Relaxed structures from a DFT study of interstitial O near the interface of amorphous HfO2 on amorphous InGaZn4O7

They can include metastable forms and reference structures, such as a clean host or a free molecule. Learned potentials proposed many of the starting structures, and made any amorphous part.

A periodic cell (Ga11Hf40In11O158Zn44, charge -2), relaxed in HSE06:
264
Lattice="11 0 0 0 11 0 0 0 26.5684" pbc="T T T"
O 4.398 8.596 0.139
O 10.946 7.107 0.556
O 2.938 6.477 0.669
In 1.458 2.511 0.835
O 6.776 8.948 0.912
O 9.711 9.491 0.872
Zn 0.154 10.781 1.044
Zn 7.346 7.081 1.1
O 6.16 5.535 1.318
Zn 5.904 1.765 1.414
Zn 2.86 8.364 1.447
O 1.277 4.47 1.454
O 1.863 9.962 1.473
O 5.153 10.956 1.508
In 7.981 10.49 1.574
O 10.859 1.581 2.01
Zn 4.426 6.044 1.981
Zn 3.314 0.066 2.161
Zn 10.157 7.917 2.179
O 7.826 1.421 2.273
O 2.615 1.869 2.46
Zn 5.531 9.134 2.489
O 5.399 3.208 2.57
O 8.879 4.121 2.688
Zn 6.899 4.361 2.712
Ga 9.298 2.363 2.757
O 8.422 7.241 2.774
O 4.218 7.815 2.89
Zn 1.482 5.192 3.183
O 3.462 5.418 3.599
O 7.026 9.96 3.565
Zn 0.98 1.855 3.715
In 3.736 3.214 3.718
O 0.114 6.513 3.655
O 10.247 9.181 3.902
O 3.944 10.623 4.028
In 9.02 5.718 4.123
Zn 5.754 0.208 4.418
O 1.722 3.544 4.396
O 9.957 1.894 4.488
Zn 8.205 8.718 4.457
O 7.071 4.897 4.623
Ga 3.585 7.038 4.634
O 2.174 8.383 4.571
Zn 10.127 10.957 4.711
Ga 0.394 7.967 4.763
O 5.009 2.095 5.028
O 1.224 0.306 5.101
Ga 2.71 10.054 5.191
Zn 6.367 3.375 5.511
O 8.274 7.215 5.652
O 5.035 7.405 5.706
O 10.025 4.984 5.849
Zn 1.032 4.711 5.858
Zn 9.55 3.079 6.097
Zn 6.51 6.17 6.103
O 8.849 10.418 6.062
O 2.374 6.119 6.177
O 5.974 10.857 6.399
O 0.073 7.973 6.564
Ga 1.132 1.356 6.662
O 7.76 2.422 6.689
Zn 4.636 1.336 6.757
Ga 7.659 0.524 6.937
O 0.465 3.033 6.874
O 5.318 4.533 6.87
Zn 5.289 8.968 6.851
O 3.263 9.499 6.895
O 2.811 1.101 7.34
In 9.433 6.608 7.318
Zn 10.155 9.615 7.331
Zn 3.686 5.379 7.47
Zn 1.984 7.738 7.539
O 10.987 0.38 7.722
O 7.581 5.605 7.956
O 6.246 8.367 8.44
O 5.152 2.067 8.482
In 6.467 3.749 8.457
Ga 2.681 10.506 8.501
Zn 0.665 3.989 8.649
O 7.696 0.302 8.744
O 10.683 5.665 8.708
O 3.434 6.954 8.747
O 9.324 8.46 8.697
O 1.397 9.199 8.802
O 2.615 4.225 8.884
Zn 3.279 2.425 9.251
Ga 0.246 0.976 9.466
Zn 5.749 0.617 9.59
In 6.771 6.53 9.645
O 4.199 10.291 9.627
O 10.801 2.688 9.746
Zn 4.561 8.344 9.706
O 2.059 0.845 9.791
In 7.645 9.423 9.851
O 5.309 5.04 10.037
In 10.845 8.993 10.196
O 7.209 3.191 10.33
In 3.283 5.642 10.425
Zn 8.204 1.445 10.512
Ga 10.314 6.005 10.462
O 10.14 10.97 10.493
O 8.461 6.063 10.868
O 6.26 8.092 10.942
O 0.559 7.254 10.993
O 6.87 0.087 11.086
O 4.03 2.195 11.077
Zn 5.536 3.454 11.411
O 8.982 8.834 11.434
O 3.763 7.451 11.531
In 3.438 0.085 11.572
Zn 10.906 2.78 11.683
Zn 8.528 4.224 11.691
O 10.598 4.708 11.701
O 9.054 2.323 12.021
O 1.688 10.009 11.987
O 2.472 4.776 12.139
Zn 2.039 8.138 12.101
Zn 9.566 10.495 12.316
Zn 2.741 2.748 12.495
Zn 8.274 7.368 12.513
Ga 5.207 8.076 12.61
O 4.841 9.892 12.68
O 0.979 1.961 13.007
Zn 6.556 10.96 13.048
Zn 0.734 5.492 13.057
O 5.079 4.101 13.218
O 6.516 6.984 13.371
O 3.686 1.031 13.489
O 8.493 0.38 13.596
O 8.233 4.19 13.676
O 1.556 7.18 13.706
Zn 1.134 10.858 13.74
O 6.495 1.902 13.809
Ga 8.391 2.254 13.812
Zn 3.453 5.025 13.872
O 9.477 6.689 13.907
O 10.413 9.778 13.933
Zn 6.518 5.079 13.965
Zn 10.822 7.972 14.322
O 7.001 9.44 14.382
O 2.849 3.221 14.483
O 4.493 8.072 14.614
Zn 4.149 10.322 14.59
Hf 4.771 2.297 14.715
O 0.097 4.551 14.67
Hf 0.911 2.704 15.016
O 2.312 9.748 14.974
O 9.701 2.252 15.262
Hf 9.278 5.215 15.307
Hf 8.726 10.189 15.256
Hf 2.606 7.729 15.437
Hf 6.474 7.802 15.505
O 0.997 0.815 15.57
O 3.031 5.764 15.599
O 7.219 5.899 15.632
O 4.856 0.698 16.008
O 5.02 3.801 16.119
O 8.467 8.279 16.109
O 0.662 7.943 16.16
O 7.707 0.536 16.422
O 8.139 3.897 16.41
O 10.211 10.012 16.619
O 1.743 3.274 16.847
Hf 1.278 10.26 16.843
O 5.872 9.095 16.993
O 5.355 6.57 17.064
Hf 8.812 2.146 17.178
Hf 3.319 4.572 17.212
O 9.805 6.023 17.178
O 2.892 8.716 17.247
Hf 6.557 4.762 17.403
Hf 10.055 8.033 17.41
Hf 5.941 0.05 17.618
O 1.928 0.656 18.083
O 10.266 3.514 18.138
Hf 4.475 7.93 18.209
O 10.169 1.036 18.301
O 7.248 2.78 18.335
O 2.985 6.185 18.426
Hf 0.913 2.265 18.533
O 4.874 4.24 18.564
O 0.285 9.37 18.648
O 7.653 5.831 18.823
O 8.755 8.615 18.928
O 4.772 9.894 18.933
O 7.513 0.193 18.968
O 5.113 1.464 19.223
O 2.335 3.752 19.24
Hf 9.549 5.1 19.197
O 0.349 6.839 19.427
Hf 9.391 10.569 19.522
O 5.621 7.418 19.862
Hf 4.204 3.186 20.121
Hf 1.87 5.64 20.127
Hf 7.208 1.94 20.251
Hf 7.662 7.632 20.284
O 8.625 3.612 20.402
Hf 1.056 8.711 20.356
O 0.634 1.96 20.549
Hf 4.367 10.931 20.539
O 2.406 10.256 20.557
O 2.749 7.538 20.709
O 8.98 1.083 20.809
O 10.932 4.638 20.754
O 9 6.379 20.958
O 10.885 10.295 21.05
O 5.92 3.344 21.134
O 3.336 1.607 21.193
O 3.595 4.955 21.23
O 8.364 9.479 21.298
O 6.178 0.464 21.408
Hf 9.991 2.694 21.564
Hf 4.698 7.35 21.691
Hf 1.584 0.654 21.83
O 4.721 9.408 21.896
O 10.965 7.954 22.087
O 6.72 7.947 22.167
O 1.412 5.895 22.35
Hf 10.245 5.844 22.461
O 7.898 2.493 22.711
O 5.772 5.844 22.663
Hf 6.612 10.002 22.697
Hf 9.88 9.825 22.83
O 10.845 1.108 22.948
O 1.769 3.242 22.99
Hf 6.575 4.023 22.969
O 1.657 9.696 23.017
O 10.319 3.889 23.201
Hf 2.987 4.659 23.172
O 3.58 7.227 23.388
O 8.298 5.448 23.451
Hf 1.553 7.687 23.453
O 4.649 3.452 23.64
O 8.288 10.841 23.573
O 2.351 0.968 23.786
O 8.842 8.231 23.791
Hf 7.118 7.04 24.093
O 5.739 0.57 24.23
Hf 0.556 2.434 24.473
O 10.985 6.697 24.498
O 6.066 8.858 24.502
Hf 7.774 1.474 24.649
O 10.79 9.638 24.733
Hf 4.066 1.85 24.844
Zn 9.153 4.096 24.89
O 2.487 5.636 24.897
O 7.188 3.545 24.979
Hf 1.841 10.404 25.001
O 9.555 2.066 25.122
O 5.602 6.099 25.267
O 2.159 8.384 25.276
Hf 3.911 7.137 25.489
O 2.409 2.865 25.596
Hf 9.856 8.075 25.636
O 0.005 4.077 25.735
O 3.675 10.988 25.737
O 8.198 6.973 25.911
O 0.823 0.858 26.047
Hf 5.568 10.155 26.051
O 7.281 0.357 26.316
Zn 5.904 4.374 26.261
O 5.108 2.574 26.367
Hf 1.083 5.637 26.39

A periodic cell (Ga11Hf40In11O158Zn44, charge -2), relaxed in HSE06:
264
Lattice="11 0 0 0 11 0 0 0 26.5684" pbc="T T T"
O 4.399 8.586 0.139
O 10.947 7.097 0.551
O 2.942 6.468 0.673
In 1.478 2.496 0.835
O 6.779 8.938 0.918
O 9.719 9.483 0.866
Zn 0.164 10.771 1.043
Zn 7.356 7.07 1.107
O 6.172 5.522 1.32
Zn 5.915 1.752 1.409
O 1.283 4.455 1.451
Zn 2.872 8.355 1.461
O 1.872 9.952 1.475
O 5.161 10.945 1.509
In 7.989 10.476 1.576
O 10.874 1.572 1.994
Zn 4.439 6.035 1.983
Zn 3.325 0.054 2.168
Zn 10.165 7.907 2.182
O 7.84 1.408 2.268
O 2.632 1.858 2.461
Zn 5.546 9.125 2.509
O 5.401 3.197 2.552
O 8.886 4.103 2.695
Zn 6.902 4.342 2.727
Ga 9.315 2.347 2.753
O 8.434 7.228 2.771
O 4.232 7.803 2.896
Zn 1.497 5.177 3.18
O 3.475 5.406 3.596
O 7.04 9.955 3.574
Zn 0.997 1.843 3.708
In 3.758 3.206 3.727
O 0.129 6.498 3.652
O 10.269 9.164 3.898
O 3.963 10.609 4.032
In 9.024 5.708 4.121
Zn 5.769 0.218 4.419
O 1.742 3.531 4.392
O 10 1.87 4.473
Zn 8.228 8.736 4.499
O 7.076 4.882 4.632
Ga 3.595 7.018 4.645
O 2.189 8.369 4.568
Zn 10.156 10.937 4.717
Ga 0.411 7.948 4.76
O 5.035 2.096 5.032
O 1.245 0.29 5.1
Ga 2.725 10.039 5.192
Zn 6.416 3.357 5.571
O 8.29 7.202 5.653
O 5.047 7.384 5.716
Zn 1.054 4.703 5.848
O 10.045 4.969 5.84
Zn 9.582 3.061 6.086
Zn 6.525 6.146 6.113
O 8.871 10.358 6.055
O 2.392 6.108 6.17
O 5.986 10.85 6.4
O 7.822 2.353 6.603
O 0.091 7.952 6.565
Ga 1.152 1.353 6.652
Zn 4.652 1.344 6.757
Zn 5.296 8.966 6.832
Ga 7.69 0.498 6.908
O 0.5 3.034 6.874
O 5.319 4.516 6.886
O 3.266 9.481 6.898
O 2.826 1.084 7.336
In 9.45 6.581 7.309
Zn 10.194 9.595 7.352
Zn 3.703 5.404 7.486
Zn 1.969 7.734 7.552
O 10.977 0.398 7.704
O 7.603 5.591 7.951
O 6.258 8.401 8.43
O 5.148 2.057 8.498
Ga 2.682 10.502 8.492
In 6.336 3.821 8.598
Zn 0.701 3.994 8.647
O 7.714 0.309 8.725
O 10.719 5.67 8.703
O 9.34 8.456 8.722
O 3.393 6.967 8.76
O 1.363 9.229 8.79
O 2.648 4.21 8.913
Zn 3.299 2.413 9.286
Ga 0.245 0.989 9.445
Zn 5.752 0.573 9.548
In 6.821 6.599 9.608
O 4.187 10.278 9.629
O 10.802 2.701 9.733
Zn 4.562 8.33 9.686
O 2.057 0.852 9.791
In 7.673 9.444 9.846
O 5.34 5.173 9.935
In 10.856 9.021 10.237
O 7.159 3.168 10.418
In 3.35 5.611 10.445
Ga 10.325 6.015 10.449
O 10.13 0.002 10.491
Zn 8.237 1.447 10.459
O 8.476 6.089 10.857
O 6.268 8.133 10.936
O 0.544 7.267 11.018
O 6.876 0.108 11.065
O 4.043 2.138 11.123
O 3.771 7.436 11.541
O 8.984 8.874 11.457
In 3.408 0.068 11.573
Zn 10.914 2.795 11.667
Zn 8.513 4.237 11.665
O 10.581 4.714 11.694
Zn 5.727 2.949 11.791
O 9.069 2.316 12.002
O 1.656 9.987 11.977
O 2.456 4.772 12.143
Zn 2.046 8.115 12.098
Zn 9.547 10.552 12.324
Zn 2.722 2.759 12.488
Zn 8.281 7.383 12.502
Ga 5.213 8.08 12.59
O 4.82 9.89 12.675
O 0.966 1.966 13.006
Zn 6.544 10.916 13.009
Zn 0.707 5.506 13.051
O 5.04 4.116 13.279
O 6.519 7.004 13.365
O 3.638 1.014 13.515
O 8.438 0.408 13.613
O 6.399 1.946 13.555
O 8.201 4.187 13.657
O 1.542 7.183 13.714
Zn 1.133 10.865 13.741
Ga 8.39 2.27 13.773
Zn 3.413 5.039 13.882
Zn 6.497 5.111 13.946
O 9.473 6.696 13.904
O 10.387 9.809 13.937
Zn 10.809 7.996 14.311
O 6.983 9.45 14.38
O 2.832 3.213 14.491
O 4.48 8.076 14.62
Zn 4.145 10.318 14.594
Hf 4.721 2.317 14.709
O 0.078 4.554 14.663
Hf 0.884 2.705 15.016
O 2.299 9.755 14.979
O 9.682 2.263 15.245
Hf 9.261 5.22 15.304
Hf 8.708 10.197 15.262
Hf 2.594 7.734 15.442
Hf 6.457 7.809 15.505
O 0.968 0.818 15.572
O 3.006 5.767 15.616
O 7.205 5.905 15.625
O 4.885 0.713 15.979
O 4.994 3.78 16.142
O 8.451 8.286 16.103
O 0.645 7.965 16.155
O 7.689 0.562 16.406
O 8.114 3.894 16.391
O 10.184 10.021 16.631
O 1.725 3.277 16.844
Hf 1.258 10.262 16.844
O 5.862 9.106 16.99
O 5.347 6.576 17.062
Hf 8.801 2.156 17.176
Hf 3.303 4.573 17.228
O 9.791 6.026 17.163
O 2.879 8.717 17.251
Hf 6.545 4.766 17.404
Hf 10.039 8.034 17.407
Hf 5.932 0.062 17.621
O 1.921 0.658 18.077
O 10.255 3.522 18.128
Hf 4.467 7.933 18.21
O 10.161 1.044 18.298
O 7.245 2.79 18.337
O 2.981 6.193 18.437
Hf 0.902 2.266 18.53
O 4.87 4.254 18.575
O 0.273 9.371 18.648
O 7.648 5.829 18.817
O 8.743 8.616 18.924
O 4.763 9.9 18.929
O 7.511 0.198 18.954
O 5.109 1.466 19.216
O 2.331 3.756 19.232
Hf 9.542 5.102 19.199
O 0.339 6.836 19.42
Hf 9.387 10.568 19.518
O 5.615 7.424 19.862
Hf 4.201 3.19 20.125
Hf 1.86 5.639 20.134
Hf 7.206 1.943 20.253
Hf 7.656 7.638 20.29
O 8.623 3.613 20.401
Hf 1.05 8.712 20.356
O 0.63 1.961 20.546
Hf 4.362 10.931 20.539
O 2.401 10.257 20.551
O 2.737 7.537 20.721
O 8.976 1.083 20.803
O 10.927 4.637 20.752
O 8.993 6.38 20.958
O 10.88 10.295 21.047
O 5.918 3.343 21.134
O 3.333 1.607 21.189
O 3.587 4.949 21.232
O 8.361 9.478 21.292
O 6.176 0.462 21.401
Hf 9.988 2.693 21.565
Hf 4.695 7.35 21.694
Hf 1.58 0.654 21.828
O 4.714 9.41 21.897
O 10.962 7.951 22.08
O 6.714 7.951 22.17
O 1.407 5.887 22.351
Hf 10.237 5.844 22.467
O 7.895 2.49 22.706
O 5.774 5.843 22.655
Hf 6.604 10.007 22.702
Hf 9.879 9.82 22.829
O 10.843 1.106 22.945
O 1.762 3.231 22.986
Hf 6.574 4.022 22.971
O 1.655 9.691 23.008
O 10.314 3.888 23.2
Hf 2.98 4.649 23.175
O 3.579 7.216 23.388
Hf 1.553 7.682 23.447
O 8.295 5.445 23.452
O 4.647 3.447 23.637
O 8.287 10.839 23.568
O 2.357 0.959 23.779
O 8.842 8.227 23.787
Hf 7.116 7.04 24.095
O 5.742 0.562 24.221
Hf 0.554 2.427 24.476
O 10.983 6.693 24.49
O 6.066 8.855 24.504
Hf 7.773 1.468 24.652
O 10.792 9.632 24.727
Hf 4.071 1.841 24.839
Zn 9.154 4.091 24.891
O 2.485 5.627 24.899
O 7.191 3.54 24.977
Hf 1.845 10.397 24.994
O 9.555 2.059 25.12
O 5.601 6.09 25.264
O 2.16 8.377 25.27
Hf 3.909 7.127 25.492
O 2.414 2.857 25.59
Hf 9.858 8.071 25.636
O 0.005 4.072 25.729
O 3.679 10.98 25.733
O 8.198 6.972 25.909
O 0.829 0.849 26.039
Hf 5.569 10.143 26.06
O 7.285 0.347 26.314
Zn 5.91 4.366 26.268
O 5.118 2.56 26.358
Hf 1.085 5.626 26.395

A periodic cell (Ga11Hf40In11O157Zn44), relaxed in r2SCAN:
263
Lattice="11 0 0 0 11 0 0 0 26.5684" pbc="T T T"
O 4.402 8.613 0.176
O 10.958 7.119 0.57
O 2.959 6.483 0.695
In 1.489 2.52 0.84
O 6.79 8.964 0.937
O 9.732 9.499 0.882
Zn 7.361 7.105 1.131
Zn 0.171 10.786 1.055
O 6.194 5.547 1.325
Zn 5.924 1.79 1.44
O 1.296 4.476 1.481
Zn 2.88 8.362 1.504
O 1.881 9.963 1.475
O 5.192 10.977 1.53
In 8.005 10.51 1.6
O 10.874 1.58 2.014
Zn 4.455 6.024 1.997
Zn 3.345 0.058 2.148
Zn 10.176 7.933 2.193
O 7.826 1.45 2.294
O 2.655 1.86 2.458
Zn 5.554 9.137 2.528
O 5.424 3.237 2.588
O 8.911 4.135 2.699
Zn 6.939 4.37 2.712
Ga 9.318 2.371 2.771
O 8.436 7.268 2.803
O 4.266 7.794 2.926
Zn 1.512 5.188 3.214
O 3.489 5.408 3.62
O 7.06 9.969 3.595
Zn 1.008 1.839 3.689
In 3.761 3.202 3.742
O 0.133 6.497 3.674
O 10.279 9.172 3.914
O 3.999 10.586 4.006
In 9.041 5.73 4.141
Zn 5.79 0.204 4.424
O 1.739 3.514 4.42
O 9.977 1.88 4.505
Zn 8.226 8.727 4.498
O 7.087 4.908 4.636
O 2.206 8.369 4.566
Ga 3.616 7.028 4.66
Zn 10.171 10.947 4.705
Ga 0.427 7.956 4.773
O 5.068 2.043 5.035
O 1.288 0.304 5.06
Ga 2.756 10.038 5.172
Zn 6.398 3.361 5.476
O 8.26 7.227 5.704
Zn 1.021 4.712 5.846
O 5.037 7.388 5.808
O 10.02 4.98 5.886
Zn 9.567 3.069 6.091
Zn 6.527 6.149 6.135
O 8.893 10.388 6.066
O 2.372 6.098 6.157
O 5.993 10.792 6.444
Ga 1.208 1.389 6.587
O 0.101 7.959 6.581
O 7.78 2.416 6.7
Zn 4.698 1.324 6.778
Ga 7.691 0.508 6.897
O 0.475 3.026 6.869
O 5.356 4.489 6.862
Zn 5.29 8.948 6.932
O 3.278 9.519 6.904
Zn 10.21 9.599 7.348
O 2.864 1.162 7.361
Zn 3.711 5.326 7.388
In 9.43 6.607 7.36
Zn 1.926 7.662 7.562
O 0.115 0.336 7.65
O 7.555 5.649 8.054
O 5.235 2.05 8.516
In 6.556 3.735 8.455
Ga 2.639 10.518 8.461
Zn 0.706 4.001 8.61
O 7.71 0.276 8.705
O 10.775 5.694 8.699
O 3.43 6.861 8.67
O 9.383 8.454 8.73
O 2.651 4.171 8.845
O 6.163 8.35 8.768
O 1.458 9.137 8.87
Zn 3.318 2.382 9.201
Ga 0.24 1.027 9.365
Zn 5.771 0.507 9.521
Zn 4.328 8.341 9.623
O 4.169 10.298 9.604
O 10.754 2.728 9.692
O 2.033 0.846 9.795
In 6.739 6.489 9.848
In 7.763 9.402 9.824
O 5.371 4.877 10.122
O 10.074 0.042 10.338
In 10.923 9.094 10.325
Zn 8.314 1.382 10.365
O 7.416 3.144 10.363
In 3.337 5.544 10.383
Ga 10.35 5.998 10.446
O 8.538 6.089 10.89
O 6.887 0.018 11.04
O 4.022 2.166 11.063
O 0.505 7.257 11.084
O 3.705 7.485 11.319
Zn 5.668 3.2 11.389
In 3.382 0.044 11.539
O 6.547 7.778 11.544
O 9.04 9.038 11.491
Zn 10.963 2.75 11.616
Zn 8.56 4.231 11.65
O 10.581 4.648 11.693
O 1.569 9.977 11.939
O 9.254 1.901 12.104
O 2.472 4.777 12.126
Zn 2.034 8.111 12.06
Zn 9.403 10.833 12.313
Zn 2.734 2.788 12.397
Zn 8.281 7.565 12.525
O 4.719 9.689 12.623
Ga 5.027 7.752 12.68
Zn 6.54 10.374 12.826
O 1.023 1.98 12.992
Zn 0.725 5.507 13.024
O 5.138 5.906 13.17
O 5.795 2.951 13.35
O 3.638 0.93 13.489
O 8.279 4.077 13.596
O 1.543 7.197 13.686
Zn 1.115 10.909 13.704
O 7.874 0.507 13.801
Ga 8.588 2.232 13.817
Zn 3.493 5.186 13.845
O 9.438 6.799 13.877
O 10.257 9.984 13.872
Zn 6.416 4.741 14.012
O 7.203 8.972 14.116
Zn 10.814 8.128 14.219
O 2.902 3.31 14.369
Zn 4.127 10.242 14.542
O 0.032 4.548 14.629
O 4.564 8.104 14.68
Hf 4.585 2.242 14.756
O 2.26 9.72 14.909
Hf 0.929 2.738 14.996
O 9.789 2.108 15.254
Hf 9.259 5.313 15.278
Hf 8.668 10.158 15.275
O 7.167 5.9 15.45
O 1.115 0.854 15.537
Hf 2.558 7.735 15.464
O 2.958 5.78 15.632
Hf 6.446 7.787 15.666
O 4.923 0.62 15.95
O 5 3.816 16.054
O 0.621 7.933 16.092
O 8.407 8.324 16.228
O 8.15 3.873 16.29
O 7.715 0.502 16.488
O 10.237 10.021 16.529
O 1.796 3.28 16.793
Hf 1.302 10.302 16.835
O 9.785 6.054 17.115
O 5.361 6.557 17.105
O 5.902 9.107 17.061
Hf 8.828 2.148 17.176
Hf 3.322 4.616 17.236
O 2.881 8.753 17.234
Hf 6.574 4.709 17.397
Hf 10.084 8.054 17.436
Hf 5.93 0.081 17.686
O 1.95 0.699 18.069
O 10.274 3.542 18.089
O 10.181 1.041 18.283
O 7.258 2.798 18.304
Hf 4.432 7.913 18.273
O 3.007 6.235 18.448
Hf 0.917 2.299 18.533
O 4.894 4.223 18.537
O 0.311 9.412 18.619
O 7.662 5.786 18.74
O 8.786 8.645 18.949
O 4.726 9.905 18.948
O 7.498 0.21 19.015
O 5.113 1.48 19.212
O 2.327 3.807 19.209
Hf 9.556 5.129 19.186
O 0.315 6.855 19.35
Hf 9.391 10.599 19.552
O 5.645 7.444 19.874
Hf 4.199 3.221 20.137
Hf 1.838 5.666 20.156
Hf 7.215 1.972 20.286
Hf 7.673 7.717 20.34
O 8.646 3.634 20.367
Hf 1.058 8.757 20.355
O 0.636 1.995 20.534
O 2.394 10.3 20.558
Hf 4.358 10.959 20.56
O 2.75 7.577 20.684
O 8.992 1.119 20.819
O 10.937 4.676 20.752
O 8.973 6.399 20.949
O 5.922 3.392 21.122
O 10.883 10.329 21.052
O 3.337 1.652 21.191
O 3.581 4.971 21.229
O 8.363 9.516 21.302
O 6.172 0.512 21.429
Hf 10.001 2.741 21.576
Hf 4.702 7.38 21.713
Hf 1.583 0.698 21.85
O 4.706 9.447 21.914
O 10.966 7.975 22.064
O 6.712 8 22.201
O 1.415 5.921 22.346
Hf 10.219 5.896 22.492
O 7.9 2.535 22.683
O 5.773 5.875 22.655
Hf 6.587 10.059 22.746
Hf 9.895 9.86 22.858
O 10.841 1.142 22.951
O 1.75 3.244 22.962
Hf 6.572 4.057 22.983
O 1.634 9.724 23.019
O 10.316 3.936 23.212
Hf 2.971 4.662 23.186
O 3.583 7.265 23.395
O 8.295 5.484 23.462
Hf 1.556 7.711 23.462
O 4.649 3.468 23.636
O 8.295 10.883 23.571
O 2.374 0.984 23.792
O 8.854 8.256 23.794
Hf 7.117 7.074 24.122
O 5.744 0.584 24.231
Hf 0.555 2.461 24.489
O 10.979 6.724 24.491
O 6.057 8.881 24.534
Hf 7.779 1.502 24.675
O 10.787 9.679 24.754
Hf 4.082 1.872 24.861
Zn 9.159 4.135 24.914
O 2.481 5.663 24.9
O 7.198 3.572 24.984
Hf 1.853 10.425 25.02
O 9.564 2.09 25.126
O 5.604 6.109 25.273
O 2.161 8.406 25.289
Hf 3.917 7.16 25.511
O 2.421 2.909 25.578
O 0.008 4.102 25.746
Hf 9.864 8.101 25.658
O 3.682 0.018 25.773
O 8.2 7.004 25.93
O 0.834 0.884 26.057
Hf 5.573 10.173 26.09
O 7.305 0.373 26.322
Zn 5.921 4.394 26.281
O 5.131 2.591 26.383
Hf 1.1 5.649 26.423
